Relaxed structures from a DFT study of an interstitial O2 molecule in amorphous In-Zn oxide (In:Zn = 2:1)

They can include metastable forms and reference structures, such as a clean host or a free molecule. Learned potentials proposed many of the starting structures, and made any amorphous part.

A periodic cell (In48O98Zn24, net moment 2 μB), relaxed in r2SCAN:
170
Lattice="13.0018 0 0 0 13.0018 0 0 0 13.0018" pbc="T T T"
O 3.952 4.064 0.042
O 6.784 12.944 0.019
O 6.785 5.239 0.065
In 8.826 4.74 0.244
O 4.629 7.444 0.29
Zn 2.675 2.76 0.586
Zn 12.536 3.927 0.624
O 7.726 2.86 0.935
O 2.212 6.215 0.975
In 5.674 3.428 1.105
Zn 0.328 6.727 1.196
O 4.323 1.687 1.296
Zn 5.973 6.456 1.306
O 9.777 12.286 1.284
In 2.92 8.272 1.393
O 11.961 10.383 1.535
O 10.947 3.167 1.565
O 9.789 8.043 1.591
O 10.843 7.45 1.729
O 0.027 0.909 1.847
In 10.805 1.119 1.81
O 4.723 9.556 1.941
In 7.71 12.61 1.866
Zn 4.556 11.465 2.05
O 12.793 5.161 2.106
O 9.212 5.146 2.261
Zn 10.098 10.68 2.299
O 4.982 5.025 2.482
O 1.004 8.128 2.496
O 2.308 3.176 2.593
O 6.963 7.474 2.558
O 2.973 12.382 2.586
In 2.894 5.249 2.681
O 8.789 1.162 2.847
In 8.369 3.221 3.038
O 5.935 12.446 3.044
Zn 0.594 2.344 3.064
In 3.319 1.366 3.186
In 11.145 4.598 3.235
O 3.55 7.321 3.164
In 12.49 9.34 3.217
O 6.301 2.899 3.274
Zn 12.933 12.707 3.421
O 8.409 11.342 3.465
In 8.613 6.715 3.632
In 5.35 8.325 3.589
O 10.487 9.412 3.655
O 11.279 0.594 3.95
Zn 6.023 1.22 4.126
O 0.461 11.019 4.06
O 1.445 0.837 4.373
O 12.67 3.391 4.389
In 5.775 4.647 4.413
O 9.917 3.259 4.47
O 7.803 4.916 4.52
In 1.954 7.87 4.482
O 3.05 9.683 4.504
In 2.506 11.679 4.465
In 9.32 12.911 4.553
O 10.501 6.051 4.691
O 2.345 5.661 4.75
In 6.595 11.403 4.923
O 4.317 1.597 4.962
O 8.483 8.173 5.043
O 5.532 6.769 5.116
O 12.975 8.409 5.133
O 7.309 0.467 5.319
O 5.842 9.426 5.341
Zn 9.526 9.797 5.292
In 11.367 2.195 5.631
In 0.87 4.532 5.633
O 4.503 11.837 5.661
Zn 11.46 7.266 5.886
O 11.091 10.997 5.996
In 9.267 4.609 6.065
In 0.068 10.388 6.119
O 8.259 11.032 6.174
O 9.842 0.924 6.308
O 5.067 4.377 6.334
In 3.97 6.179 6.435
In 6.988 7.774 6.358
In 3.995 9.867 6.375
In 1.454 0.88 6.518
O 2.821 7.962 6.513
O 1.684 11.753 6.458
Zn 4.456 0.572 6.615
O 1.72 2.982 6.593
O 0.005 6.059 6.742
O 11.068 3.875 6.956
O 12.44 0.989 7.186
In 7.916 1.109 7.244
O 8.043 6.029 7.156
O 8.076 3.235 7.429
In 10.879 12.428 7.442
O 10.592 7.829 7.509
O 5.963 0.475 7.896
In 1.22 7.417 7.861
O 0.355 9.312 7.851
O 3.005 1.084 7.997
In 6.417 4.739 7.95
O 2.668 5.52 8.018
O 5.331 6.904 8.129
O 7.732 8.787 8.05
Zn 8.09 10.79 8.077
O 4.669 10.19 8.303
In 2.747 3.369 8.357
In 12.101 5.031 8.4
O 8.968 12.552 8.365
In 8.964 7.03 8.825
O 4.902 3.512 8.936
Zn 12.528 1.911 9.004
In 11.607 8.966 8.98
O 11.49 11.204 9.016
Zn 5.463 11.862 9.017
O 0.457 3.625 9.153
O 10.295 5.316 9.426
In 9.045 3.576 9.484
O 12.776 6.811 9.534
O 2.442 8.113 9.477
In 6.184 8.851 9.463
In 5.756 1.757 9.594
In 3.747 6.491 9.593
O 10.685 2.083 9.679
O 7.534 4.999 9.691
Zn 3.302 9.834 9.697
O 7.816 1.804 9.833
O 6.991 10.903 9.78
Zn 9.485 0.56 9.879
In 2.612 0.636 10.094
In 0.201 11.486 10.091
O 0.476 0.611 10.163
O 2.32 11.389 10.212
O 10.218 8.051 10.259
O 4.692 0.093 10.383
O 2.755 2.794 10.415
O 7.49 7.629 10.585
O 12.941 9.436 10.665
O 4.676 9.03 10.86
Zn 1.09 4.031 11.04
O 4.876 5.595 10.978
Zn 4.389 3.694 11.123
O 2.119 5.808 11.095
In 1.134 7.685 11.126
Zn 6.765 5.914 11.217
In 11.213 6.29 11.201
O 8.887 12.907 11.533
Zn 11.058 2.667 11.599
Zn 7.521 11.515 11.594
O 9.211 3.345 11.708
O 12.061 4.403 11.749
O 5.729 2.259 11.763
In 8.918 8.567 11.878
In 7.822 1.73 12.113
O 10.294 10.166 12.187
O 2.546 0.384 12.318
O 0.271 11.657 12.284
O 9.513 6.534 12.409
In 2.374 11.196 12.384
Zn 10.386 12.092 12.448
Zn 3.549 5.916 12.53
In 4.742 0.438 12.598
O 11.311 0.962 12.572
O 12.546 7.455 12.565
O 7.398 9.864 12.641
In 0.41 0.765 12.685
O 1.961 9.162 12.731
In 12.282 9.668 12.673
O 0.951 2.837 12.767
In 5.395 9.363 12.809
O 4.381 11.329 12.991

A periodic cell (In48O98Zn24, net moment 2 μB), relaxed in HSE06:
170
Lattice="13.0018 0 0 0 13.0018 0 0 0 13.0018" pbc="T T T"
O 6.784 5.258 0.049
O 4.366 11.333 0.004
O 6.776 12.944 0.039
O 3.962 4.059 0.058
In 8.801 4.764 0.228
O 4.631 7.451 0.294
Zn 2.662 2.782 0.605
Zn 12.519 3.937 0.622
O 7.689 2.876 0.93
O 2.22 6.212 1.011
In 5.656 3.419 1.133
Zn 0.334 6.755 1.21
O 4.31 1.681 1.31
Zn 5.972 6.452 1.3
O 9.794 12.293 1.297
In 2.933 8.266 1.401
O 9.648 8.166 1.489
O 11.954 10.329 1.507
O 10.97 3.146 1.603
O 10.649 7.544 1.663
In 10.829 1.112 1.811
O 0.044 0.908 1.858
O 4.733 9.55 1.945
In 7.726 12.613 1.867
O 12.729 5.199 2.083
Zn 4.557 11.461 2.069
O 9.205 5.135 2.248
Zn 10.126 10.688 2.321
O 4.982 5.016 2.505
O 1.03 8.148 2.505
O 2.306 3.188 2.61
O 6.97 7.437 2.575
In 2.909 5.258 2.704
O 2.996 12.384 2.651
O 8.79 1.176 2.822
In 8.376 3.223 3.02
O 5.968 12.425 3.048
Zn 0.586 2.357 3.086
In 3.3 1.373 3.201
In 11.138 4.593 3.242
O 3.565 7.334 3.179
In 12.525 9.363 3.214
O 6.321 2.91 3.29
O 8.444 11.369 3.471
Zn 12.95 12.732 3.458
In 8.618 6.686 3.648
In 5.374 8.309 3.579
O 10.54 9.416 3.667
O 11.278 0.611 3.946
Zn 6.027 1.215 4.117
O 0.474 11.03 4.065
O 1.44 0.867 4.392
O 12.666 3.415 4.412
In 5.795 4.657 4.419
O 9.904 3.261 4.471
O 7.813 4.916 4.532
In 1.971 7.871 4.493
In 2.514 11.679 4.508
In 9.317 12.957 4.53
O 3.03 9.689 4.553
O 2.338 5.662 4.744
O 10.498 6.038 4.689
In 6.611 11.409 4.922
O 4.322 1.57 4.952
O 8.504 8.16 5.029
O 5.546 6.776 5.134
O 0 8.407 5.125
O 7.319 0.47 5.316
O 5.862 9.424 5.304
Zn 9.537 9.811 5.271
In 11.354 2.215 5.638
In 0.888 4.534 5.646
O 4.52 11.817 5.681
Zn 11.479 7.262 5.869
O 11.117 10.994 6.017
In 9.256 4.595 6.076
In 0.077 10.377 6.118
O 8.252 11.022 6.169
O 9.847 0.921 6.293
O 5.089 4.391 6.326
In 7.018 7.767 6.337
In 4.043 9.837 6.366
In 1.434 0.895 6.53
In 3.995 6.179 6.459
O 2.84 7.938 6.52
O 1.645 11.785 6.454
Zn 4.46 0.564 6.621
O 1.718 2.988 6.611
O 0.014 6.043 6.756
O 11.05 3.886 6.957
O 12.424 1.01 7.181
In 7.923 1.105 7.231
O 8.047 6.021 7.178
O 8.078 3.218 7.434
In 10.89 12.432 7.43
O 10.615 7.846 7.499
O 0.37 9.283 7.831
O 5.98 0.474 7.899
In 1.231 7.402 7.861
O 2.992 1.076 7.993
In 6.413 4.724 7.959
O 2.675 5.5 8.017
O 7.716 8.78 8.027
Zn 8.091 10.799 8.066
O 5.316 6.868 8.153
O 4.674 10.171 8.293
In 2.756 3.355 8.36
In 12.085 5.032 8.403
O 8.991 12.567 8.351
In 9.005 7.066 8.783
O 4.893 3.477 8.915
Zn 12.513 1.911 9.014
In 11.635 8.975 8.968
O 11.533 11.206 8.989
Zn 5.46 11.854 9.02
O 0.427 3.632 9.157
O 10.274 5.326 9.417
In 9.036 3.574 9.502
O 12.775 6.803 9.537
O 2.442 8.088 9.484
In 6.196 8.847 9.457
In 5.758 1.747 9.592
In 3.728 6.464 9.593
O 10.667 2.091 9.691
O 7.476 4.901 9.711
Zn 3.305 9.813 9.684
O 7.001 10.899 9.761
Zn 9.452 0.569 9.885
O 7.803 1.806 9.861
O 0.49 0.602 10.142
In 2.612 0.634 10.094
In 0.211 11.495 10.096
O 10.239 8.062 10.236
O 2.322 11.374 10.21
O 4.684 0.093 10.377
O 2.747 2.791 10.405
O 7.517 7.601 10.523
O 12.953 9.441 10.659
O 4.705 9.052 10.852
Zn 1.072 4.034 11.036
O 4.851 5.584 10.977
Zn 4.382 3.68 11.133
O 2.106 5.816 11.115
In 1.13 7.687 11.129
Zn 6.745 5.908 11.187
In 11.214 6.293 11.191
O 8.871 12.922 11.549
Zn 11.042 2.663 11.609
Zn 7.523 11.508 11.59
O 9.199 3.341 11.735
O 5.707 2.232 11.758
O 12.045 4.41 11.75
In 8.912 8.562 11.825
In 7.796 1.739 12.121
O 10.273 10.173 12.146
O 2.544 0.367 12.31
O 0.28 11.653 12.28
O 9.517 6.538 12.382
In 2.375 11.181 12.365
Zn 3.541 5.912 12.542
Zn 10.371 12.101 12.455
In 4.733 0.435 12.605
O 11.335 0.96 12.581
O 12.545 7.469 12.561
In 12.245 9.668 12.636
O 7.378 9.829 12.589
In 0.423 0.757 12.708
O 2.014 9.148 12.72
O 0.942 2.83 12.774
In 5.375 9.371 12.807

A periodic cell (In48O98Zn24, charge -1, net moment 1 μB), relaxed in r2SCAN:
170
Lattice="13.0018 0 0 0 13.0018 0 0 0 13.0018" pbc="T T T"
O 3.893 4.031 0.139
O 6.728 5.241 0.149
O 6.754 12.98 0.124
In 8.775 4.772 0.293
O 4.601 7.412 0.32
Zn 2.635 2.708 0.725
Zn 12.612 3.883 0.711
O 7.708 2.918 0.977
O 2.183 6.225 1.033
In 5.641 3.436 1.2
Zn 0.285 6.735 1.277
O 9.748 12.113 1.317
O 4.324 1.678 1.385
Zn 5.958 6.478 1.402
In 2.916 8.273 1.424
O 11.02 3.111 1.609
Zn 10.049 10.211 1.711
O 12.109 10.547 1.734
O 0.065 0.738 1.787
In 10.774 1.074 1.752
O 4.732 9.513 1.924
In 7.738 12.382 1.91
Zn 4.572 11.413 2.084
O 12.846 5.148 2.173
O 9.333 5.175 2.25
O 0.945 8.175 2.524
O 4.948 5.041 2.554
O 7.008 7.532 2.586
O 3 12.377 2.564
O 8.758 1.129 2.742
O 2.229 3.101 2.7
In 2.844 5.211 2.731
O 10.292 8.593 2.727
Zn 12.563 12.168 2.882
In 8.393 3.252 3.033
O 5.996 12.365 3.078
Zn 0.533 1.991 3.225
O 3.53 7.327 3.203
In 3.351 1.341 3.3
O 6.339 2.935 3.323
In 11.189 4.553 3.253
In 12.245 9.136 3.299
In 8.908 6.99 3.427
In 5.341 8.341 3.619
O 8.483 11.229 3.729
O 11.329 0.475 3.78
Zn 6.101 1.202 4.09
O 0.227 10.893 4.168
In 2.211 11.629 4.306
O 12.699 3.313 4.427
O 7.869 5.028 4.4
O 3.031 9.725 4.431
In 9.399 12.984 4.442
O 1.552 0.756 4.477
O 9.913 3.234 4.479
In 5.852 4.729 4.454
In 1.913 7.919 4.484
O 10.558 6.029 4.682
O 2.34 5.691 4.779
O 4.45 1.653 4.995
O 8.679 8.233 5.092
O 12.859 8.344 5.149
In 6.585 11.434 5.069
O 5.596 6.828 5.174
O 7.398 0.474 5.307
Zn 9.315 10 5.285
O 5.797 9.436 5.365
In 0.975 4.435 5.629
In 11.362 2.321 5.742
O 4.594 11.905 5.721
O 10.901 10.968 5.856
In 9.214 4.712 5.987
Zn 11.514 7.127 5.962
O 9.869 0.957 6.238
In 7.093 7.92 6.342
In 3.876 10.034 6.349
In 12.959 10.404 6.297
O 5.062 4.448 6.353
O 1.815 11.569 6.406
In 4.02 6.277 6.473
O 2.797 8.012 6.502
O 8.004 10.86 6.495
Zn 4.484 0.616 6.632
In 1.455 0.745 6.595
O 1.82 2.899 6.605
O 0.053 5.916 6.78
O 10.904 3.952 7.025
O 7.946 6.032 7.098
In 7.931 1.133 7.229
O 12.462 1.161 7.165
In 10.876 12.48 7.336
O 8.027 3.255 7.508
O 10.642 7.388 7.654
In 1.27 7.291 7.849
O 0.153 8.997 7.802
O 6.001 0.485 7.933
O 3.008 1.005 8.039
In 6.384 4.777 7.994
O 2.69 5.523 8.036
O 12.503 11.561 8.108
O 5.272 6.907 8.277
O 7.741 8.612 8.268
O 4.636 10.181 8.303
In 2.781 3.353 8.364
In 12.023 5.038 8.446
Zn 8.169 10.783 8.373
O 9.039 12.644 8.363
In 8.932 6.841 8.84
O 4.928 3.492 8.947
Zn 5.442 11.844 9.008
Zn 12.527 1.907 9.062
In 11.586 8.62 9.106
O 0.426 3.645 9.178
In 8.997 3.574 9.537
O 2.367 8.086 9.505
In 6.095 8.801 9.529
In 5.752 1.735 9.64
O 10.295 5.225 9.604
O 10.24 10.498 9.569
O 10.68 2.096 9.745
O 7.579 5.238 9.722
In 3.696 6.468 9.683
O 12.701 6.749 9.698
Zn 3.242 9.822 9.651
O 7.801 1.839 9.938
O 6.926 10.885 9.906
Zn 9.482 0.574 9.958
In 2.606 0.607 10.127
In 0.144 11.468 10.052
O 2.28 11.372 10.212
O 0.452 0.629 10.276
O 10.806 11.494 10.257
O 4.694 0.071 10.411
O 2.741 2.779 10.41
O 10.011 7.928 10.367
O 12.832 9.436 10.685
O 4.546 9.062 10.899
O 4.824 5.504 11.031
Zn 1.057 4.012 11.064
Zn 4.326 3.627 11.225
O 2.087 5.8 11.151
In 1.083 7.669 11.171
O 7.053 7.871 11.221
Zn 6.665 5.966 11.325
In 11.154 6.249 11.368
O 8.81 12.925 11.6
Zn 11.025 2.686 11.662
Zn 7.388 11.574 11.698
O 5.689 2.244 11.816
O 9.177 3.376 11.763
O 12.059 4.389 11.86
In 8.854 8.551 12.075
In 7.788 1.742 12.207
O 2.562 0.363 12.331
O 0.293 11.623 12.291
In 2.427 11.177 12.36
Zn 10.3 12.028 12.433
In 0.397 0.743 12.638
O 11.259 0.918 12.587
Zn 3.514 5.877 12.604
O 9.529 6.599 12.646
In 4.723 0.425 12.673
O 12.525 7.482 12.656
O 10.335 9.984 12.662
O 0.97 2.805 12.783
O 1.833 9.181 12.8
In 5.507 9.259 12.776
In 12.463 9.688 12.826
O 7.459 10.045 12.93
O 4.412 11.293 12.999

A periodic cell (In48O98Zn24, charge -1, net moment 1 μB), relaxed in HSE06:
170
Lattice="13.0018 0 0 0 13.0018 0 0 0 13.0018" pbc="T T T"
O 4.353 11.309 0.018
O 6.741 5.28 0.118
O 6.733 12.934 0.117
O 3.903 4.022 0.154
In 8.756 4.775 0.29
O 4.595 7.443 0.329
Zn 2.618 2.724 0.743
Zn 12.614 3.88 0.732
O 7.649 2.92 0.978
O 2.198 6.218 1.078
In 5.617 3.434 1.235
Zn 0.296 6.744 1.296
O 9.708 12.113 1.331
O 4.314 1.669 1.402
Zn 5.967 6.496 1.38
In 2.9 8.262 1.457
In 10.787 1.071 1.746
O 11.053 3.092 1.661
Zn 10.047 10.209 1.707
O 12.107 10.51 1.702
O 0.084 0.733 1.774
In 7.728 12.475 1.931
O 4.708 9.541 1.954
Zn 4.549 11.444 2.131
O 9.32 5.151 2.248
O 12.808 5.167 2.177
O 0.963 8.174 2.549
O 4.947 5.056 2.561
O 7.012 7.524 2.596
O 2.975 12.38 2.622
O 8.772 1.175 2.728
O 2.217 3.111 2.71
O 10.31 8.594 2.732
In 2.852 5.213 2.763
Zn 12.571 12.139 2.835
In 8.398 3.277 3.042
O 5.991 12.401 3.076
O 3.546 7.353 3.232
In 3.305 1.348 3.312
Zn 0.486 1.981 3.255
In 11.186 4.55 3.271
In 12.26 9.13 3.294
O 6.358 2.984 3.355
In 8.93 7.001 3.415
In 5.363 8.342 3.614
O 11.314 0.413 3.713
O 8.471 11.27 3.706
Zn 6.076 1.252 4.116
O 0.218 10.881 4.151
In 2.178 11.635 4.346
In 9.401 0.005 4.416
In 5.877 4.792 4.445
O 7.882 5.094 4.418
O 1.528 0.779 4.494
O 9.897 3.266 4.507
O 12.677 3.318 4.481
In 1.919 7.913 4.514
O 2.997 9.738 4.495
O 10.569 6.04 4.68
O 2.31 5.691 4.763
O 4.411 1.634 4.992
In 6.591 11.469 5.046
O 8.711 8.245 5.074
O 12.863 8.344 5.142
O 5.603 6.856 5.194
O 7.405 0.512 5.274
O 5.843 9.45 5.328
Zn 9.303 10.035 5.269
In 0.979 4.443 5.649
O 4.617 11.889 5.746
In 11.323 2.39 5.818
O 10.922 10.939 5.887
In 9.221 4.783 5.996
Zn 11.53 7.128 5.987
O 9.893 0.944 6.201
O 5.088 4.478 6.332
In 7.144 7.883 6.308
In 3.95 10.002 6.333
In 12.96 10.403 6.302
O 8.04 10.986 6.445
O 1.751 11.631 6.405
In 4.073 6.302 6.539
O 2.814 7.988 6.516
Zn 4.466 0.605 6.641
In 1.42 0.776 6.604
O 1.812 2.919 6.638
O 0.076 5.913 6.805
O 10.851 3.997 7.07
In 7.942 1.099 7.196
O 12.44 1.196 7.184
O 7.947 6.029 7.16
In 10.895 12.483 7.313
O 8.033 3.194 7.499
O 10.655 7.258 7.714
O 0.15 8.969 7.78
O 6.012 0.487 7.925
In 1.296 7.28 7.872
O 2.982 0.998 8.036
In 6.418 4.673 7.959
O 2.727 5.525 8.065
O 12.509 11.572 8.11
O 7.778 8.672 8.151
O 5.267 6.945 8.303
O 4.637 10.171 8.294
Zn 8.194 10.788 8.316
O 9.076 12.673 8.345
In 2.8 3.357 8.368
In 11.958 5.116 8.462
O 4.923 3.442 8.911
In 8.846 6.861 8.974
Zn 5.453 11.844 8.986
Zn 12.521 1.937 9.087
In 11.616 8.571 9.091
O 0.353 3.696 9.195
In 9.012 3.538 9.537
O 2.382 8.09 9.528
In 6.15 8.797 9.453
O 10.265 10.473 9.492
In 5.76 1.716 9.636
O 7.537 5.056 9.693
O 10.254 5.229 9.676
In 3.714 6.488 9.706
O 12.746 6.75 9.71
Zn 3.294 9.808 9.684
O 10.667 2.089 9.773
O 6.943 10.884 9.847
Zn 9.455 0.569 9.967
O 7.788 1.829 9.98
In 0.162 11.462 10.034
In 2.606 0.605 10.12
O 2.29 11.35 10.232
O 10.793 11.428 10.203
O 0.462 0.621 10.274
O 4.683 0.066 10.399
O 2.727 2.782 10.391
O 10.129 7.92 10.398
O 7.402 7.621 10.72
O 12.847 9.441 10.679
O 4.658 9.008 10.876
O 4.808 5.488 11.038
Zn 1.033 4.045 11.053
Zn 4.308 3.612 11.234
O 2.094 5.828 11.184
In 1.095 7.686 11.185
Zn 6.666 5.89 11.255
In 11.169 6.247 11.4
O 8.788 12.909 11.609
Zn 11.008 2.7 11.677
Zn 7.394 11.531 11.665
O 5.661 2.213 11.807
O 9.161 3.352 11.808
O 12.049 4.4 11.897
In 8.86 8.494 12.005
In 7.757 1.738 12.208
O 2.552 0.359 12.324
O 0.263 11.624 12.279
In 2.372 11.191 12.371
Zn 10.278 12.048 12.461
In 0.39 0.753 12.629
O 11.258 0.92 12.602
Zn 3.516 5.874 12.627
In 4.707 0.43 12.672
O 9.538 6.597 12.669
O 12.542 7.502 12.666
O 7.369 9.861 12.716
O 10.281 9.987 12.655
O 0.963 2.804 12.778
O 1.886 9.181 12.803
In 5.361 9.349 12.825
In 12.4 9.688 12.782

A periodic cell (In48O98Zn24, charge -2), relaxed in r2SCAN:
170
Lattice="13.0018 0 0 0 13.0018 0 0 0 13.0018" pbc="T T T"
O 3.876 4.028 0.145
O 6.746 12.982 0.132
O 6.707 5.245 0.158
In 8.752 4.782 0.304
O 4.584 7.403 0.313
Zn 2.622 2.7 0.742
Zn 12.617 3.885 0.738
O 7.699 2.915 0.982
O 2.164 6.214 1.035
In 5.631 3.424 1.202
O 9.753 12.089 1.25
Zn 0.269 6.736 1.272
O 4.311 1.679 1.402
Zn 5.925 6.474 1.419
In 2.905 8.267 1.413
In 10.782 1.034 1.707
O 11.063 3.076 1.661
Zn 10.052 10.199 1.688
O 12.11 10.516 1.727
O 0.108 0.719 1.767
O 4.726 9.509 1.907
In 7.767 12.363 1.899
Zn 4.596 11.414 2.071
O 12.834 5.163 2.197
O 9.341 5.145 2.261
O 0.944 8.174 2.524
O 4.928 5.019 2.561
O 6.985 7.524 2.599
O 3.025 12.385 2.559
O 8.784 1.11 2.726
O 2.191 3.089 2.718
In 2.82 5.197 2.734
O 10.281 8.587 2.731
Zn 12.588 12.133 2.829
In 8.4 3.225 3.038
O 6.03 12.337 3.074
O 3.527 7.309 3.184
In 3.321 1.351 3.322
Zn 0.472 1.933 3.276
O 6.349 2.925 3.335
In 11.194 4.523 3.287
In 12.235 9.116 3.305
In 8.894 6.975 3.427
In 5.314 8.363 3.629
O 11.357 0.425 3.711
O 8.526 11.224 3.743
Zn 6.102 1.17 4.072
O 0.245 10.874 4.152
In 2.227 11.599 4.267
O 7.858 5.037 4.395
O 3.095 9.702 4.386
In 9.45 12.983 4.442
O 1.541 0.713 4.516
O 9.889 3.207 4.524
O 12.68 3.295 4.473
In 5.842 4.726 4.457
In 1.922 7.916 4.475
O 10.552 6.019 4.687
O 2.329 5.687 4.783
O 4.464 1.649 4.983
O 8.679 8.211 5.1
In 6.644 11.43 5.099
O 5.572 6.836 5.175
O 12.868 8.33 5.152
O 7.439 0.486 5.285
Zn 9.335 9.973 5.296
O 5.816 9.442 5.374
In 0.99 4.41 5.659
O 4.669 11.918 5.731
In 11.335 2.344 5.839
O 10.931 10.896 5.893
In 9.187 4.726 5.992
Zn 11.511 7.12 5.967
O 9.944 0.859 6.269
In 7.082 7.923 6.347
In 3.866 10.078 6.345
In 12.998 10.414 6.287
O 5.052 4.46 6.356
O 1.933 11.473 6.367
In 4.002 6.291 6.48
O 2.772 8.034 6.498
O 8.055 10.844 6.535
Zn 4.471 0.626 6.629
In 1.408 0.674 6.649
O 1.895 2.88 6.586
O 0.055 5.915 6.78
O 10.851 3.994 7.07
O 7.918 6.032 7.105
In 7.945 1.148 7.208
O 12.506 1.305 7.211
O 8.016 3.259 7.509
In 10.806 12.306 7.465
O 10.652 7.337 7.675
In 1.23 7.335 7.844
O 0.096 9.04 7.823
O 5.998 0.514 7.922
O 2.993 0.96 8.035
In 6.365 4.777 8.005
O 2.676 5.545 8.039
O 12.737 11.8 7.96
O 5.255 6.92 8.28
O 7.739 8.591 8.278
O 4.645 10.196 8.302
In 2.769 3.368 8.368
Zn 8.285 10.759 8.435
O 8.949 12.722 8.384
In 11.996 5.093 8.46
In 8.92 6.828 8.849
O 4.917 3.488 8.947
Zn 5.494 11.859 8.979
Zn 12.535 1.949 9.087
In 11.505 8.686 9.121
O 0.42 3.706 9.188
O 10.364 10.62 9.172
O 2.348 8.117 9.486
In 6.088 8.817 9.521
In 5.762 1.739 9.644
In 8.994 3.572 9.552
O 10.278 5.231 9.645
Zn 3.235 9.853 9.636
O 7.562 5.24 9.732
In 3.676 6.498 9.686
O 12.675 6.791 9.703
O 10.684 2.133 9.765
O 6.942 10.873 9.91
Zn 9.572 0.547 9.979
O 7.792 1.874 9.98
In 0.087 11.514 10.001
In 2.613 0.602 10.121
O 10.874 11.665 10.139
O 2.246 11.384 10.199
O 0.463 0.671 10.299
O 4.708 0.067 10.406
O 2.733 2.782 10.401
O 9.974 7.924 10.378
O 12.816 9.471 10.673
O 4.522 9.054 10.883
O 4.8 5.501 11.021
Zn 1.044 4.041 11.071
Zn 4.311 3.622 11.229
O 2.072 5.833 11.151
In 1.061 7.701 11.15
O 7.011 7.878 11.243
Zn 6.636 5.968 11.33
In 11.136 6.272 11.387
O 8.797 12.93 11.6
Zn 11.03 2.717 11.673
Zn 7.381 11.582 11.701
O 5.671 2.249 11.836
O 9.18 3.392 11.791
O 12.055 4.42 11.894
In 8.826 8.547 12.081
In 7.79 1.744 12.204
O 2.57 0.373 12.326
In 2.409 11.185 12.342
O 0.29 11.637 12.292
Zn 10.312 11.973 12.319
In 0.398 0.761 12.613
O 11.261 0.937 12.565
Zn 3.492 5.87 12.602
In 4.719 0.426 12.678
O 9.512 6.611 12.677
O 12.518 7.497 12.656
O 10.325 9.944 12.652
O 0.97 2.827 12.781
O 1.83 9.184 12.79
In 5.493 9.25 12.759
In 12.454 9.705 12.801
O 7.441 10.05 12.937
O 4.397 11.29 12.987
